Relaxed structures: Ni(111) on PbWO4(101) (scheelite structure)

The metal film is strained to fit the substrate, and the learned potential PET-MAD placed it. DFT then relaxed the substrate's upper half and the film's two nearest planes, with the rest of the film rigid.

The substrate's slab alone (48 O, 12 Pb and 12 W atoms), relaxed in r2SCAN+rVV10:
72
Lattice="-5.0111 5.0349 0 -11.2886 -10.0697 0 0 0 27.8869" pbc="T T F"
O -11.074 -6.171 5.5
O -8.982 -1.136 5.5
O -1.878 -1.137 5.5
Pb -15.682 -5.429 5.634
Pb -8.578 -5.429 5.634
Pb -6.486 -0.395 5.634
O -13.804 -6.939 6.036
O -11.712 -1.904 6.036
O -4.608 -1.904 6.036
O -13.634 -4.142 6.412
O -6.531 -4.143 6.412
O -4.438 0.892 6.412
W -12.147 -6.912 6.676
W -10.054 -1.877 6.676
W -2.95 -1.877 6.676
O -11.57 -8.626 6.915
O -9.478 -3.591 6.915
O -7.385 1.444 6.915
O -9.138 -6.584 7.589
O -7.046 -1.549 7.589
O -4.953 3.486 7.589
W -13.569 -3.242 7.921
W -6.465 -3.242 7.921
W -4.372 1.793 7.921
O -12.035 -6.034 8.241
O -9.942 -0.999 8.241
O -2.839 -0.999 8.241
O -11.941 -3.136 8.644
O -4.838 -3.136 8.644
O -2.745 1.899 8.644
O -14.589 -4.162 9.067
O -7.486 -4.162 9.067
O -5.393 0.873 9.067
Pb -10.022 -4.692 9.182
Pb -7.93 0.343 9.182
Pb -0.826 0.343 9.182
Pb -13.491 -6.158 10.389
Pb -11.398 -1.123 10.389
Pb -4.295 -1.123 10.389
O -8.966 -6.832 10.479
O -6.874 -1.797 10.479
O -4.782 3.238 10.479
O -11.64 -7.769 10.931
O -9.548 -2.735 10.931
O -7.455 2.3 10.931
O -11.518 -4.871 11.332
O -9.426 0.164 11.332
O -2.322 0.164 11.332
W -9.999 -7.687 11.645
W -7.907 -2.653 11.645
W -5.814 2.382 11.645
O -14.437 -4.346 11.99
O -7.333 -4.346 11.99
O -5.24 0.689 11.99
O -11.968 -2.27 12.655
O -4.865 -2.27 12.655
O -2.772 2.765 12.655
W -11.388 -3.976 12.89
W -9.295 1.058 12.89
W -2.192 1.058 12.89
O -9.894 -6.746 13.133
O -7.802 -1.711 13.133
O -5.709 3.324 13.133
O -11.815 -8.983 13.52
O -9.722 -3.948 13.52
O -7.63 1.087 13.52
Pb -15.002 -5.494 13.933
Pb -7.898 -5.494 13.933
Pb -5.806 -0.459 13.933
O -12.449 -4.717 14.068
O -5.346 -4.717 14.068
O -3.253 0.318 14.068

The strained film alone (84 Ni atoms), relaxed in r2SCAN+rVV10:
84
Lattice="-5.0111 5.0349 0 -11.2886 -10.0697 0 0 0 27.8869" pbc="T T F"
Ni -11.581 -9.262 16.345
Ni -13.251 -7.584 16.345
Ni -10.922 -6.864 16.345
Ni -8.594 -6.145 16.345
Ni -14.921 -5.905 16.345
Ni -6.265 -5.426 16.345
Ni -12.593 -5.186 16.345
Ni -10.264 -4.467 16.345
Ni -7.936 -3.748 16.345
Ni -14.263 -3.508 16.345
Ni -5.607 -3.028 16.345
Ni -11.934 -2.789 16.345
Ni -3.279 -2.309 16.345
Ni -9.606 -2.069 16.345
Ni -7.277 -1.35 16.345
Ni -4.949 -0.631 16.345
Ni -2.621 0.088 16.345
Ni -8.948 0.328 16.345
Ni -6.619 1.048 16.345
Ni -4.291 1.767 16.345
Ni -5.961 3.445 16.345
Ni -10.616 -8.238 18.338
Ni -12.287 -6.56 18.338
Ni -9.958 -5.841 18.338
Ni -7.63 -5.121 18.338
Ni -13.957 -4.882 18.338
Ni -5.301 -4.402 18.338
Ni -11.629 -4.162 18.338
Ni -9.3 -3.443 18.338
Ni -6.972 -2.724 18.338
Ni -13.299 -2.484 18.338
Ni -4.643 -2.005 18.338
Ni -10.97 -1.765 18.338
Ni -2.315 -1.285 18.338
Ni -8.642 -1.045 18.338
Ni -6.313 -0.326 18.338
Ni -3.985 0.393 18.338
Ni -1.656 1.112 18.338
Ni -7.984 1.352 18.338
Ni -5.655 2.071 18.338
Ni -3.327 2.791 18.338
Ni -4.997 4.469 18.338
Ni -11.983 -7.936 20.342
Ni -9.654 -7.216 20.342
Ni -7.326 -6.497 20.342
Ni -13.653 -6.257 20.342
Ni -11.325 -5.538 20.342
Ni -8.996 -4.819 20.342
Ni -15.323 -4.579 20.342
Ni -6.668 -4.1 20.342
Ni -12.995 -3.86 20.342
Ni -4.339 -3.38 20.342
Ni -10.666 -3.14 20.342
Ni -8.338 -2.421 20.342
Ni -6.009 -1.702 20.342
Ni -3.681 -0.983 20.342
Ni -10.008 -0.743 20.342
Ni -1.352 -0.263 20.342
Ni -7.68 -0.024 20.342
Ni -5.351 0.696 20.342
Ni -3.023 1.415 20.342
Ni -7.022 2.374 20.342
Ni -4.693 3.093 20.342
Ni -11.645 -9.294 22.343
Ni -13.316 -7.616 22.343
Ni -10.987 -6.897 22.343
Ni -8.659 -6.177 22.343
Ni -14.986 -5.938 22.343
Ni -6.33 -5.458 22.343
Ni -12.658 -5.218 22.343
Ni -10.329 -4.499 22.343
Ni -8.001 -3.78 22.343
Ni -14.328 -3.54 22.343
Ni -5.672 -3.061 22.343
Ni -11.999 -2.821 22.343
Ni -3.343 -2.341 22.343
Ni -9.671 -2.102 22.343
Ni -7.342 -1.382 22.343
Ni -5.014 -0.663 22.343
Ni -2.685 0.056 22.343
Ni -9.013 0.296 22.343
Ni -6.684 1.015 22.343
Ni -4.356 1.735 22.343
Ni -6.026 3.413 22.343
